Relaxed point defects in Pr2TeSiO4 (Pbcm)

Each is one defect in a periodic cell, named by the atoms that it adds and removes. Nearby atoms may have rearranged, and its site needn't be the most stable one. Unless it was free, the lattice is the bulk crystal's, which may come from another functional.

O in place of one Si atom (O33Pr16Si7Te8, charge -4), loosely relaxed in r2SCAN:
64
Lattice="6.3729 -7.2928 0 -6.3729 -7.2928 0 0 0 -11.3018" pbc="T T T"
Si 0.645 -5.504 -11.279
Pr -2.983 -5.381 -11.284
Pr 2.394 -9.215 -11.246
Pr -3.916 -9.111 -11.211
Si -0.775 -9.088 -11.229
Pr 4.05 -5.542 -11.246
O -1.716 -10.369 -10.875
O 1.609 -6.758 -10.867
O -1.733 -3.136 -10.892
O -4.505 -6.99 -10.712
O -0.335 -5.327 -9.966
O 0.227 -1.76 -10.011
O 0.229 -8.947 -9.935
O -0.762 -12.724 -9.621
Pr -5.725 -6.926 -8.732
Pr -0.735 -10.747 -8.5
Pr 0.667 -7.016 -8.479
Pr -0.764 -3.387 -8.497
Te 2.555 -11.547 -8.363
Te 3.696 -7.948 -8.44
Te 2.496 -4.172 -8.4
Te -2.533 -7.901 -8.342
O 0.292 -1.634 -7.027
O -0.289 -12.628 -6.865
O 0.283 -8.997 -6.864
O -0.311 -5.34 -6.904
O 1.705 -6.74 -6.072
O -1.646 -3.046 -6.067
O -1.711 -10.419 -5.988
O -4.656 -6.751 -5.945
Pr -3.919 -9.159 -5.735
Pr 2.416 -9.152 -5.67
Pr -2.497 -5.549 -5.653
Si -0.686 -1.763 -5.72
Si 0.739 -12.777 -5.59
Si -0.736 -9.173 -5.58
Si 0.725 -5.516 -5.633
Pr 3.947 -5.493 -5.617
O 1.738 -11.533 -5.259
O 4.695 -7.834 -5.304
O -1.732 -7.928 -5.18
O 1.699 -4.278 -5.204
O 0.337 -1.964 -4.442
O -0.292 -12.924 -4.322
O 0.269 -9.305 -4.289
O -0.273 -5.712 -4.347
Te -2.248 -3.183 -3.31
Te 2.526 -6.919 -2.858
Te -2.64 -10.345 -2.828
Pr -0.77 -7.605 -2.762
Pr 5.68 -7.543 -2.774
Te -3.814 -6.693 -2.789
Pr 0.789 -4.018 -2.771
Pr 0.631 -11.344 -2.337
O 2.944 -10.718 -1.789
O -0.725 -12.934 -1.542
O -0.33 -5.642 -1.302
O 0.278 -2.049 -1.295
O 0.228 -9.186 -1.231
O 4.635 -7.98 -0.437
O 1.655 -4.281 -0.388
O -1.766 -7.876 -0.349
O 1.502 -11.34 -0.085
Si -0.757 -1.912 -0.018

O in place of one Si atom (O33Pr16Si7Te8, charge -6), loosely relaxed in r2SCAN:
64
Lattice="6.3729 -7.2928 0 -6.3729 -7.2928 0 0 0 -11.3018" pbc="T T T"
Pr 2.5 -9.223 -11.252
Pr -3.86 -9.147 -11.277
Si -0.696 -9.087 -11.278
Si -0.697 -1.579 -11.254
Pr 4.291 -5.688 -11.174
O -1.679 -10.323 -10.926
O 1.67 -6.714 -10.892
O -4.213 -6.97 -10.754
O -1.659 -2.878 -10.774
O 5.821 -7.343 -10.674
O 0.295 -8.929 -9.973
O -0.288 -5.287 -10.026
O 0.537 -2.012 -10.008
O -0.536 -12.41 -9.61
Pr -5.64 -6.88 -8.888
Pr -0.669 -3.31 -8.55
Te 2.609 -11.495 -8.494
Pr 0.707 -6.958 -8.492
Pr -0.713 -10.61 -8.434
Te 3.705 -7.882 -8.376
Te 2.582 -4.181 -8.412
Te -2.461 -7.827 -8.319
O 0.325 -1.573 -6.989
O -0.276 -12.581 -6.905
O -0.298 -5.267 -6.937
O 0.366 -8.922 -6.834
O 1.697 -6.646 -6.087
O -1.658 -2.993 -6.12
O -1.667 -10.326 -5.996
O -4.585 -6.658 -5.978
Si 0.763 -12.723 -5.656
Pr -3.896 -9.022 -5.688
Si 0.729 -5.409 -5.655
Si -0.687 -1.747 -5.713
Si -0.687 -9.09 -5.58
Pr -2.466 -5.373 -5.618
Pr 3.958 -5.41 -5.644
Pr 2.478 -9.054 -5.548
O 1.731 -11.45 -5.32
O 4.698 -7.808 -5.283
O 1.689 -4.154 -5.263
O -1.643 -7.828 -5.178
O -0.255 -12.885 -4.383
O -0.291 -5.573 -4.373
O 0.334 -1.913 -4.428
O 0.302 -9.269 -4.28
Te 2.477 -6.694 -2.971
Te -2.463 -3.217 -3.037
Te -2.634 -10.312 -2.908
Pr -0.707 -7.571 -2.781
Pr 5.592 -7.554 -2.821
Te -3.798 -6.732 -2.84
Pr 0.696 -3.866 -2.773
Pr 0.704 -11.355 -2.518
O -0.682 -12.869 -1.656
O 0.312 -9.239 -1.269
O -0.301 -5.616 -1.316
O 0.302 -1.871 -1.293
O 4.325 -8.159 -0.89
O 1.991 -11.332 -0.579
O 1.67 -4.223 -0.48
O -1.627 -7.836 -0.412
Pr -2.679 -5.471 -0.007
Si 0.728 -5.46 -0.023

O in place of one Si atom (O33Pr16Si7Te8, charge +1, atomic moments summing to 0.6 μB), loosely relaxed in r2SCAN:
64
Lattice="6.3729 -7.2928 0 -6.3729 -7.2928 0 0 0 -11.3018" pbc="T T T"
Pr -3.873 -9.243 -11.264
Si -0.706 -9.118 -11.3
O -1.678 -10.38 -10.915
O 1.753 -6.729 -10.897
O -1.587 -3.109 -10.938
O 1.588 -12.528 -10.803
O 0.314 -1.576 -10.075
O 0.29 -8.964 -10.015
O -0.268 -5.363 -10.033
O -3.655 -7.278 -9.831
O -0.956 -12.882 -9.513
Te 2.564 -11.035 -8.716
Pr -5.779 -6.902 -8.646
Pr -0.794 -10.738 -8.531
Te 3.542 -8.373 -8.462
Pr 0.713 -7.021 -8.517
Te 2.507 -4.147 -8.461
Pr -0.566 -3.391 -8.537
Te -2.465 -7.677 -8.268
O 0.234 -8.964 -6.957
O -0.302 -5.302 -6.967
O 0.212 -1.576 -7.031
O -0.271 -12.558 -6.947
O -1.782 -10.371 -6.069
O -4.627 -6.656 -6.069
O 1.718 -6.69 -6.117
O -1.73 -3.059 -6.103
Pr -4.015 -9.115 -5.755
Si 0.744 -12.724 -5.673
Si -0.797 -9.123 -5.687
Si 0.717 -5.47 -5.68
Si -0.788 -1.781 -5.722
Pr -2.469 -5.388 -5.617
Pr 3.91 -5.42 -5.627
Pr 2.373 -9.055 -5.474
O -1.793 -7.845 -5.442
O 1.726 -11.477 -5.293
O 4.597 -7.831 -5.33
O 1.68 -4.224 -5.24
O 0.25 -1.941 -4.451
O -0.291 -12.905 -4.41
O 0.171 -9.263 -4.36
O -0.313 -5.651 -4.398
Te -2.77 -10.063 -2.878
Te 2.51 -6.74 -2.898
Te -2.597 -3.227 -2.859
Pr -0.647 -7.554 -2.809
Pr 5.604 -7.533 -2.844
Pr 0.65 -3.92 -2.842
Pr 0.558 -11.332 -2.685
Te -3.799 -6.858 -2.736
O -0.711 -12.831 -1.687
O 0.287 -9.283 -1.309
O -0.249 -5.657 -1.314
O 0.332 -1.943 -1.341
O 1.892 -11.5 -0.507
O -1.686 -7.886 -0.382
O 4.658 -7.909 -0.439
O 1.712 -4.228 -0.431
Pr 2.484 -9.069 -0.128
Si -0.693 -1.828 -0.061
Pr -2.497 -5.482 -0.001
Si 0.77 -5.496 -0.024
Pr 4.096 -5.496 -0.047

O in place of one Si atom (O33Pr16Si7Te8, charge -3, atomic moments summing to 0.7 μB), loosely relaxed in r2SCAN:
64
Lattice="6.3729 -7.2928 0 -6.3729 -7.2928 0 0 0 -11.3018" pbc="T T T"
Pr -3.903 -9.189 -11.261
Si 0.646 -5.511 -11.297
Pr -2.855 -5.354 -11.291
Pr 2.395 -9.249 -11.236
Si -0.764 -9.114 -11.244
Pr 4.042 -5.588 -11.238
O -1.717 -10.393 -10.89
O 1.604 -6.766 -10.879
O -1.707 -3.141 -10.878
O -4.186 -7.065 -10.366
O -0.342 -5.329 -9.987
O 0.237 -1.7 -10.031
O 0.225 -8.968 -9.939
O -0.739 -12.753 -9.619
Pr -5.768 -6.926 -8.61
Pr -0.735 -10.769 -8.522
Te 3.697 -7.946 -8.451
Pr 0.699 -6.993 -8.504
Pr -0.747 -3.376 -8.5
Te -2.535 -7.808 -8.393
Te 2.506 -4.137 -8.424
Te 2.545 -11.529 -8.34
O 0.277 -1.622 -7.017
O 0.232 -8.946 -6.928
O -0.327 -5.339 -6.923
O -0.306 -12.607 -6.84
O -1.748 -10.375 -6.059
O 1.706 -6.722 -6.095
O -1.655 -3.044 -6.063
O -4.674 -6.735 -5.938
Pr -3.957 -9.148 -5.712
Pr 2.39 -9.132 -5.674
Si 0.708 -5.513 -5.652
Si -0.711 -1.755 -5.713
Si 0.722 -12.764 -5.562
Si -0.771 -9.134 -5.634
Pr -2.511 -5.506 -5.632
Pr 3.922 -5.468 -5.587
O -1.791 -7.899 -5.265
O 4.671 -7.824 -5.309
O 1.719 -11.523 -5.22
O 1.67 -4.264 -5.221
O 0.239 -9.256 -4.352
O -0.287 -5.721 -4.363
O 0.32 -1.952 -4.438
O -0.309 -12.926 -4.3
Te -2.268 -3.177 -3.321
Te -2.618 -10.367 -2.875
Te 2.52 -6.914 -2.868
Pr -0.752 -7.622 -2.773
Pr 5.642 -7.547 -2.787
Pr 0.794 -4.026 -2.791
Te -3.849 -6.73 -2.707
Pr 0.652 -11.394 -2.307
O 2.964 -10.731 -1.778
O -0.711 -12.965 -1.506
O -0.349 -5.638 -1.308
O 0.283 -2.045 -1.298
O 0.245 -9.23 -1.237
O 4.608 -8.004 -0.454
O -1.75 -7.903 -0.362
O 1.659 -4.29 -0.406
O 1.555 -11.415 -0.069
Si -0.753 -1.903 -0.022

O in place of one Si atom (O33Pr16Si7Te8, charge -5, atomic moments summing to 0.6 μB), relaxed in r2SCAN:
64
Lattice="6.3729 -7.2928 0 -6.3729 -7.2928 0 0 0 -11.3018" pbc="T T T"
Si -0.696 -9.045 -11.266
Pr -2.677 -5.47 -11.263
Si -0.717 -1.593 -11.293
Pr -3.864 -9.156 -11.205
Pr 2.494 -9.239 -11.203
Pr 4.237 -5.636 -11.179
O -1.663 -10.301 -10.935
O 1.703 -6.707 -10.875
O -4.265 -6.954 -10.781
O -1.659 -2.891 -10.77
O 5.724 -7.343 -10.732
O 0.294 -8.907 -9.956
O -0.265 -5.284 -10.017
O 0.506 -1.973 -10
O -0.588 -12.413 -9.622
Pr -5.704 -6.875 -8.938
Pr -0.675 -3.305 -8.551
Te 2.591 -11.466 -8.5
Pr 0.722 -6.954 -8.48
Pr -0.703 -10.604 -8.432
Te 2.586 -4.132 -8.413
Te 3.713 -7.868 -8.336
Te -2.469 -7.787 -8.33
O 0.305 -1.602 -6.974
O -0.252 -12.614 -6.916
O -0.26 -5.263 -6.946
O 0.368 -8.943 -6.823
O 1.706 -6.667 -6.095
O -1.67 -3.026 -6.098
O -1.666 -10.356 -5.979
O -4.584 -6.708 -5.932
Pr -3.906 -9.099 -5.785
Si 0.777 -12.749 -5.654
Pr 3.97 -5.49 -5.73
Pr -2.435 -5.443 -5.713
Si 0.759 -5.417 -5.655
Si -0.692 -1.786 -5.688
Si -0.688 -9.113 -5.569
Pr 2.469 -9.122 -5.566
O 1.759 -11.481 -5.346
O 1.736 -4.172 -5.27
O 4.682 -7.863 -5.232
O -1.635 -7.841 -5.186
O -0.256 -12.88 -4.385
O -0.271 -5.57 -4.385
O 0.33 -1.942 -4.405
O 0.303 -9.297 -4.266
Te 2.531 -6.683 -2.99
Te -2.508 -3.384 -2.992
Te -2.717 -10.064 -2.866
Pr -0.641 -7.523 -2.786
Pr 5.597 -7.521 -2.819
Te -3.661 -6.518 -2.844
Pr 0.73 -3.868 -2.772
Pr 0.618 -11.3 -2.478
O -0.736 -12.839 -1.664
O 0.319 -9.193 -1.256
O -0.261 -5.602 -1.308
O 0.322 -1.874 -1.304
O 4.315 -8.27 -0.994
O 1.945 -11.324 -0.564
O 1.716 -4.228 -0.461
O -1.625 -7.794 -0.39
Si 0.754 -5.456 -0.01

Te in place of one Pr atom (O32Pr15Si8Te9, charge +1), loosely relaxed in r2SCAN:
64
Lattice="6.3729 -7.2928 0 -6.3729 -7.2928 0 0 0 -11.3018" pbc="T T T"
Si 0.701 -12.724 -11.287
Si -0.79 -9.099 -11.298
O -1.749 -3.104 -10.968
O -1.8 -10.323 -10.905
O 1.717 -6.736 -10.915
O -4.657 -6.643 -10.777
O -0.331 -12.492 -10.052
O 0.35 -1.842 -10.108
O 0.196 -8.933 -9.991
O -0.292 -5.34 -10.024
Te 2.57 -11.217 -8.481
Pr -0.752 -10.702 -8.477
Te 3.605 -8.301 -8.476
Te -2.608 -7.859 -8.479
Pr 0.727 -7.031 -8.477
Te -5.025 -6.636 -8.482
Te 2.68 -4.44 -8.478
Pr -0.505 -3.351 -8.476
O 0.194 -8.932 -6.965
O -0.331 -12.493 -6.901
O -0.291 -5.34 -6.932
O 0.347 -1.842 -6.847
O -4.652 -6.643 -6.172
O -1.803 -10.32 -6.052
O 1.717 -6.736 -6.038
O -1.751 -3.104 -5.981
Si 0.703 -12.726 -5.667
Si -0.791 -9.098 -5.657
Pr -3.965 -9.107 -5.579
Si 0.732 -5.494 -5.648
Pr 3.914 -5.435 -5.576
Si -0.737 -1.874 -5.627
Pr 2.438 -9.066 -5.536
Pr -2.441 -5.379 -5.54
O 4.678 -7.883 -5.274
O 1.698 -11.511 -5.219
O -1.748 -7.84 -5.241
O 1.7 -4.241 -5.24
O -0.276 -12.95 -4.358
O 0.235 -9.282 -4.374
O -0.286 -5.646 -4.352
O 0.254 -2 -4.298
Pr 0.701 -11.26 -2.828
Te -2.569 -10.453 -2.821
Pr -0.749 -7.617 -2.827
Pr 5.631 -7.617 -2.827
Te -3.844 -6.779 -2.821
Te 2.543 -6.807 -2.827
Pr 0.715 -3.971 -2.829
Te -2.574 -3.158 -2.827
O 0.257 -1.999 -1.352
O -0.276 -12.949 -1.294
O 0.236 -9.282 -1.28
O -0.287 -5.645 -1.301
O 1.698 -11.511 -0.435
O 4.679 -7.883 -0.379
O -1.746 -7.841 -0.413
O 1.7 -4.241 -0.415
Pr -3.961 -9.109 -0.071
Pr 2.436 -9.066 -0.119
Pr -2.441 -5.381 -0.115
Pr 3.915 -5.435 -0.077
Si 0.732 -5.494 -0.005
Si -0.736 -1.874 -0.025

Te in place of one Pr atom (O32Pr15Si8Te9, charge +3), loosely relaxed in r2SCAN:
64
Lattice="6.3729 -7.2928 0 -6.3729 -7.2928 0 0 0 -11.3018" pbc="T T T"
Pr -3.919 -9.341 -11.214
Pr 2.469 -9.196 -11.219
Pr 3.901 -5.608 -11.242
O -4.556 -6.66 -10.973
O -1.649 -10.443 -10.934
O 1.722 -6.756 -10.867
O -1.664 -3.006 -10.829
Te -2.579 -5.909 -10.692
O -0.286 -12.733 -10.008
O 0.251 -8.951 -9.997
O -0.305 -5.393 -10.027
O 0.335 -1.596 -10.034
Te -2.566 -7.787 -8.584
Te -3.742 -4.288 -8.615
Pr -0.681 -10.692 -8.52
Pr 0.785 -7.006 -8.477
Te 2.582 -4.101 -8.495
Pr -0.682 -3.34 -8.546
Te 3.815 -7.848 -8.447
Pr -5.754 -7.045 -8.41
O 0.271 -8.97 -6.992
O -0.256 -5.303 -6.993
O -0.262 -12.629 -6.939
O 0.285 -1.711 -6.938
O -1.726 -10.365 -6.121
O 1.715 -6.715 -6.092
O -1.749 -3.087 -6.055
O -4.652 -6.753 -5.958
Pr -2.43 -5.504 -5.798
Pr -3.943 -9.216 -5.703
Si -0.763 -9.108 -5.704
Si 0.744 -5.464 -5.684
Pr 3.928 -5.522 -5.702
Si 0.767 -12.747 -5.64
Pr 2.43 -9.087 -5.619
Si -0.745 -1.864 -5.65
O 1.756 -11.478 -5.412
O -1.783 -7.868 -5.367
O 4.694 -7.886 -5.23
O 1.755 -4.257 -5.246
O 0.234 -9.244 -4.4
O -0.286 -5.607 -4.408
O 0.276 -2.02 -4.351
O -0.249 -12.879 -4.341
Pr 5.715 -7.549 -2.852
Te 2.649 -6.914 -2.871
Pr 0.456 -11.102 -2.76
Te 3.577 -10.34 -2.779
Te -2.718 -10.12 -2.848
Pr -0.675 -7.513 -2.843
Pr 0.735 -3.971 -2.815
Te -3.35 -5.81 -2.651
O -0.166 -5.712 -1.383
O -0.276 -12.989 -1.314
O 0.254 -9.154 -1.301
O 0.312 -1.97 -1.31
O 4.674 -7.872 -0.457
O 1.471 -11.36 -0.365
O -1.83 -7.937 -0.388
O 1.723 -4.298 -0.409
Si 0.714 -12.728 -0.021
Si -0.745 -9.124 0
Si 0.716 -5.546 -0.034
Si -0.709 -1.795 -0.012

Te in place of one Pr atom (O32Pr15Si8Te9, charge -1), loosely relaxed in r2SCAN:
64
Lattice="6.3729 -7.2928 0 -6.3729 -7.2928 0 0 0 -11.3018" pbc="T T T"
Pr 2.532 -9.261 -11.284
Si -0.652 -1.751 -11.287
O -1.626 -10.473 -10.932
O 1.7 -6.756 -10.92
O -4.614 -6.538 -10.935
Te -2.732 -5.547 -10.907
O -1.578 -2.962 -10.77
O -0.371 -12.731 -9.994
O 0.301 -9 -10.029
O -0.172 -5.265 -9.96
O 0.407 -1.539 -10.031
Te -3.721 -4.3 -8.635
Pr -0.748 -10.656 -8.504
Pr 0.703 -7.016 -8.512
Te 2.599 -4.28 -8.491
Pr -0.623 -3.346 -8.525
Te -2.63 -8.011 -8.391
Te 3.786 -7.898 -8.449
Pr -5.666 -7.023 -8.433
O -0.28 -12.578 -6.982
O -0.303 -5.307 -6.952
O 0.315 -8.996 -6.939
O 0.318 -1.681 -6.936
O -4.675 -6.683 -6.074
O 1.689 -6.701 -6.061
O -1.73 -3.055 -6.083
O -1.688 -10.374 -6.019
Si 0.737 -12.711 -5.687
Si 0.721 -5.449 -5.663
Si -0.726 -1.835 -5.668
Pr -3.897 -9.079 -5.575
Si -0.713 -9.116 -5.648
Pr -2.449 -5.438 -5.62
Pr 3.907 -5.413 -5.631
Pr 2.474 -9.005 -5.522
O 1.742 -11.458 -5.4
O -1.682 -7.856 -5.259
O 4.72 -7.838 -5.279
O 1.701 -4.203 -5.275
O -0.274 -12.851 -4.397
O -0.3 -5.595 -4.374
O 0.271 -2.009 -4.367
O 0.293 -9.255 -4.347
Te -2.563 -10.418 -2.857
Pr 5.643 -7.609 -2.857
Te 2.6 -6.724 -2.895
Pr 0.689 -11.196 -2.803
Pr -0.755 -7.553 -2.763
Te -3.865 -6.738 -2.846
Pr 0.697 -3.962 -2.79
Te -2.608 -3.068 -2.845
O 0.357 -9.189 -1.354
O -0.364 -13 -1.327
O -0.219 -5.669 -1.331
O 0.343 -1.94 -1.288
O -1.722 -8.063 -0.504
O 1.262 -11.309 -0.407
O 4.686 -7.861 -0.423
O 1.722 -4.244 -0.415
Si -0.666 -9.204 -0.055
Si 0.593 -12.706 -0.026
Pr -3.814 -9.149 -0.027
Pr 3.847 -5.552 -0.009
Si 0.718 -5.492 -0.012

Te in place of one Pr atom (O32Pr15Si8Te9, charge -3), loosely relaxed in r2SCAN:
64
Lattice="6.3729 -7.2928 0 -6.3729 -7.2928 0 0 0 -11.3018" pbc="T T T"
Si -0.757 -9.073 -11.286
Pr 2.418 -9.129 -11.297
Pr 3.942 -5.453 -11.298
O -4.642 -6.708 -11.223
Pr -4.019 -9.096 -11.135
O -1.905 -3.14 -11.079
O -1.754 -10.284 -10.857
O 1.714 -6.69 -10.904
O 0.163 -2.077 -10.185
O -0.34 -12.497 -10.124
O 0.291 -8.924 -10.012
O -0.239 -5.251 -10.02
Te 2.552 -11.386 -8.484
Pr -0.607 -10.734 -8.474
Te 3.878 -7.764 -8.474
Te -4.816 -7.7 -8.48
Te -2.202 -7.409 -8.481
Pr 0.864 -6.946 -8.478
Te 2.64 -4.154 -8.477
Pr -0.793 -3.358 -8.481
O 0.292 -8.918 -6.944
O -0.242 -5.251 -6.937
O -0.339 -12.5 -6.829
O 0.159 -2.077 -6.772
O -1.754 -10.285 -6.098
O 1.714 -6.688 -6.052
O -1.905 -3.139 -5.874
Pr -4.018 -9.096 -5.826
Si -0.757 -9.072 -5.672
Pr 2.419 -9.126 -5.657
O -4.635 -6.709 -5.732
Pr 3.938 -5.451 -5.657
Si 0.707 -12.764 -5.624
Pr -2.505 -5.487 -5.62
Si 0.741 -5.436 -5.645
Si -0.831 -1.962 -5.517
O 1.657 -11.482 -5.224
O 4.66 -7.909 -5.226
O -1.697 -7.818 -5.243
O 1.738 -4.213 -5.234
O 0.262 -9.239 -4.376
O -0.275 -5.593 -4.355
O -0.321 -12.911 -4.315
O 0.245 -2.02 -4.265
Pr 0.675 -11.214 -2.828
Te -2.559 -10.338 -2.831
Te 3.707 -10.255 -2.825
Pr -0.743 -7.564 -2.827
Pr 5.644 -7.577 -2.829
Te 2.576 -6.688 -2.83
Te -3.716 -6.578 -2.832
Pr 0.782 -3.93 -2.828
O 0.244 -2.02 -1.389
O -0.322 -12.909 -1.343
O 0.262 -9.239 -1.28
O -0.274 -5.593 -1.299
O 1.654 -11.484 -0.431
O 4.663 -7.911 -0.43
O -1.696 -7.818 -0.413
O 1.74 -4.214 -0.424
Si -0.83 -1.964 -0.136
Si 0.702 -12.763 -0.03
Pr -2.503 -5.486 -0.037
Si 0.743 -5.436 -0.01

Te in place of one Pr atom (O32Pr15Si8Te9, charge -5), loosely relaxed in r2SCAN:
64
Lattice="6.3729 -7.2928 0 -6.3729 -7.2928 0 0 0 -11.3018" pbc="T T T"
Pr 2.723 -9.412 -11.18
Si -0.41 -1.451 -11.175
O -5.732 -7.234 -11.085
O -1.726 -10.429 -10.85
O 1.725 -6.723 -10.906
O -1.436 -2.722 -10.735
O 0.382 -9.01 -10.024
O -0.18 -5.303 -9.956
O -0.398 -12.657 -9.909
O 0.608 -1.831 -9.817
Pr 0.734 -7.027 -8.584
Pr -0.669 -3.384 -8.605
Pr -0.729 -10.64 -8.532
Pr -5.623 -7 -8.527
Te -2.562 -7.882 -8.431
Te 3.856 -7.809 -8.432
Te 2.611 -4.283 -8.413
Te 2.509 -11.228 -8.226
O 0.279 -8.92 -6.959
O -0.306 -12.597 -6.931
O -0.291 -5.367 -6.947
O 0.321 -1.68 -6.916
O -4.675 -6.693 -6.127
O -1.682 -10.351 -6.042
O 1.704 -6.733 -6.035
O -1.666 -3.116 -6.03
Si 0.714 -12.772 -5.653
Pr 2.476 -9.151 -5.686
Si -0.709 -9.097 -5.66
Pr -2.448 -5.478 -5.655
Si 0.729 -5.477 -5.655
Pr 3.908 -5.477 -5.661
Pr -3.898 -9.098 -5.62
Si -0.709 -1.86 -5.648
O 4.689 -7.9 -5.263
O -1.668 -7.844 -5.271
O 1.704 -4.222 -5.277
O 1.694 -11.557 -5.176
O -0.311 -12.947 -4.379
O 0.319 -9.276 -4.389
O -0.292 -5.59 -4.364
O 0.279 -2.033 -4.347
Te -3.879 -6.994 -3.068
Te -2.518 -10.454 -2.875
Te 2.623 -6.669 -2.903
Te -2.566 -3.09 -2.87
Pr 0.74 -11.241 -2.782
Pr 5.64 -7.614 -2.777
Pr -0.667 -7.575 -2.708
Pr 0.728 -3.929 -2.721
O 0.609 -9.123 -1.491
O -0.403 -12.881 -1.4
O -0.182 -5.661 -1.355
O 0.379 -1.949 -1.285
O -1.435 -8.23 -0.573
O 4.642 -7.818 -0.461
O 1.72 -4.246 -0.41
O 0.649 -11.014 -0.232
Si -0.41 -9.503 -0.135
Pr -3.649 -8.812 -0.128
Si 0.561 -12.771 -0.005
Te -3.335 -5.48 -0.003
Si 0.71 -5.486 -0.005
Pr 3.832 -5.473 -0.006

Te in place of one Pr atom (O32Pr15Si8Te9, charge +2, atomic moments summing to 0.6 μB), loosely relaxed in r2SCAN:
64
Lattice="6.3729 -7.2928 0 -6.3729 -7.2928 0 0 0 -11.3018" pbc="T T T"
Pr -3.904 -9.31 -11.277
Pr 2.501 -9.196 -11.269
Pr 3.891 -5.575 -11.274
O -1.643 -10.455 -10.932
O -4.604 -6.656 -10.888
O 1.707 -6.75 -10.871
O -1.662 -2.994 -10.809
Te -2.592 -5.892 -10.705
O -0.3 -12.694 -9.998
O 0.283 -8.979 -10.01
O -0.328 -5.396 -10.025
O 0.349 -1.604 -10.028
Te -2.574 -7.834 -8.635
Te -3.727 -4.277 -8.595
Pr -0.689 -10.681 -8.519
Te 3.813 -7.854 -8.452
Pr 0.777 -7.007 -8.478
Te 2.577 -4.087 -8.497
Pr -0.674 -3.332 -8.525
Pr -5.746 -7.029 -8.427
O -0.275 -12.594 -6.958
O 0.287 -8.954 -6.988
O -0.284 -5.309 -6.978
O 0.301 -1.681 -6.936
O -1.73 -10.328 -6.131
O 1.717 -6.691 -6.088
O -1.733 -3.052 -6.076
O -4.654 -6.711 -6.03
Si 0.754 -12.728 -5.665
Si -0.749 -9.087 -5.702
Si 0.729 -5.454 -5.679
Pr 3.918 -5.454 -5.652
Pr -2.442 -5.435 -5.665
Si -0.733 -1.829 -5.652
Pr -3.935 -9.145 -5.636
Pr 2.454 -9.031 -5.561
O 1.738 -11.456 -5.398
O -1.766 -7.848 -5.364
O 1.717 -4.223 -5.259
O 4.702 -7.852 -5.239
O -0.262 -12.863 -4.371
O 0.245 -9.233 -4.396
O -0.292 -5.615 -4.394
O 0.29 -1.988 -4.357
Te -2.642 -10.28 -2.866
Te 2.624 -6.831 -2.868
Pr 0.592 -11.148 -2.792
Pr 5.72 -7.556 -2.839
Pr -0.725 -7.544 -2.813
Pr 0.703 -3.976 -2.812
Te -2.67 -3.112 -2.82
Te -3.631 -6.299 -2.716
O -0.202 -5.717 -1.373
O -0.299 -12.954 -1.295
O 0.289 -9.205 -1.316
O 0.321 -1.972 -1.298
O 1.522 -11.388 -0.367
O -1.779 -7.975 -0.415
O 4.69 -7.861 -0.443
O 1.692 -4.287 -0.403
Si 0.704 -12.719 -0.009
Si -0.712 -9.163 -0.015
Si 0.695 -5.544 -0.035
Si -0.698 -1.793 -0.002

Te in place of one Pr atom (O32Pr15Si8Te9, charge -2, atomic moments summing to 0.7 μB), loosely relaxed in r2SCAN:
64
Lattice="6.3729 -7.2928 0 -6.3729 -7.2928 0 0 0 -11.3018" pbc="T T T"
Pr -3.957 -9.101 -11.295
Si -0.746 -9.08 -11.298
Pr 2.454 -9.13 -11.264
Pr 3.947 -5.469 -11.279
O -4.627 -6.723 -11.148
O -1.81 -3.104 -11.01
O -1.749 -10.298 -10.902
O 1.719 -6.701 -10.897
O 0.28 -1.96 -10.181
O -0.325 -12.493 -10.12
O 0.262 -8.911 -9.998
O -0.248 -5.273 -10.021
Te 2.588 -11.299 -8.478
Pr -0.639 -10.746 -8.482
Te 3.919 -7.699 -8.462
Te -2.343 -7.568 -8.549
Pr 0.84 -6.952 -8.48
Te 2.624 -4.113 -8.483
Pr -0.726 -3.309 -8.502
Te -4.998 -7.393 -8.399
O 0.254 -8.922 -6.969
O -0.276 -5.278 -6.948
O -0.334 -12.495 -6.834
O 0.179 -2.088 -6.734
O -1.768 -10.306 -6.084
O 1.692 -6.707 -6.062
Pr -4.017 -9.142 -5.798
O -4.662 -6.723 -5.81
O -1.904 -3.153 -5.848
Si -0.774 -9.083 -5.681
Pr 2.418 -9.135 -5.666
Si 0.721 -5.454 -5.657
Pr 3.924 -5.487 -5.688
Si 0.696 -12.757 -5.615
Pr -2.506 -5.479 -5.63
Si -0.831 -1.977 -5.495
O -1.723 -7.826 -5.279
O 1.671 -11.5 -5.213
O 4.654 -7.927 -5.206
O 1.72 -4.233 -5.237
O 0.251 -9.25 -4.39
O -0.297 -5.612 -4.366
O -0.326 -12.911 -4.311
O 0.24 -2.031 -4.238
Pr 0.696 -11.222 -2.817
Te -2.582 -10.322 -2.841
Te 3.711 -10.307 -2.787
Pr -0.731 -7.574 -2.837
Pr 5.647 -7.574 -2.824
Te 2.572 -6.707 -2.829
Te -3.746 -6.645 -2.828
Pr 0.751 -3.955 -2.829
O 0.267 -2.011 -1.393
O -0.3 -12.91 -1.334
O 0.285 -9.245 -1.278
O -0.275 -5.613 -1.295
O 1.686 -11.495 -0.42
O 4.686 -7.892 -0.426
O -1.696 -7.828 -0.427
O 1.735 -4.223 -0.431
Si -0.767 -1.912 -0.107
Si 0.722 -12.767 -0.022
Pr -2.485 -5.453 -0.05
Si 0.747 -5.452 -0.009
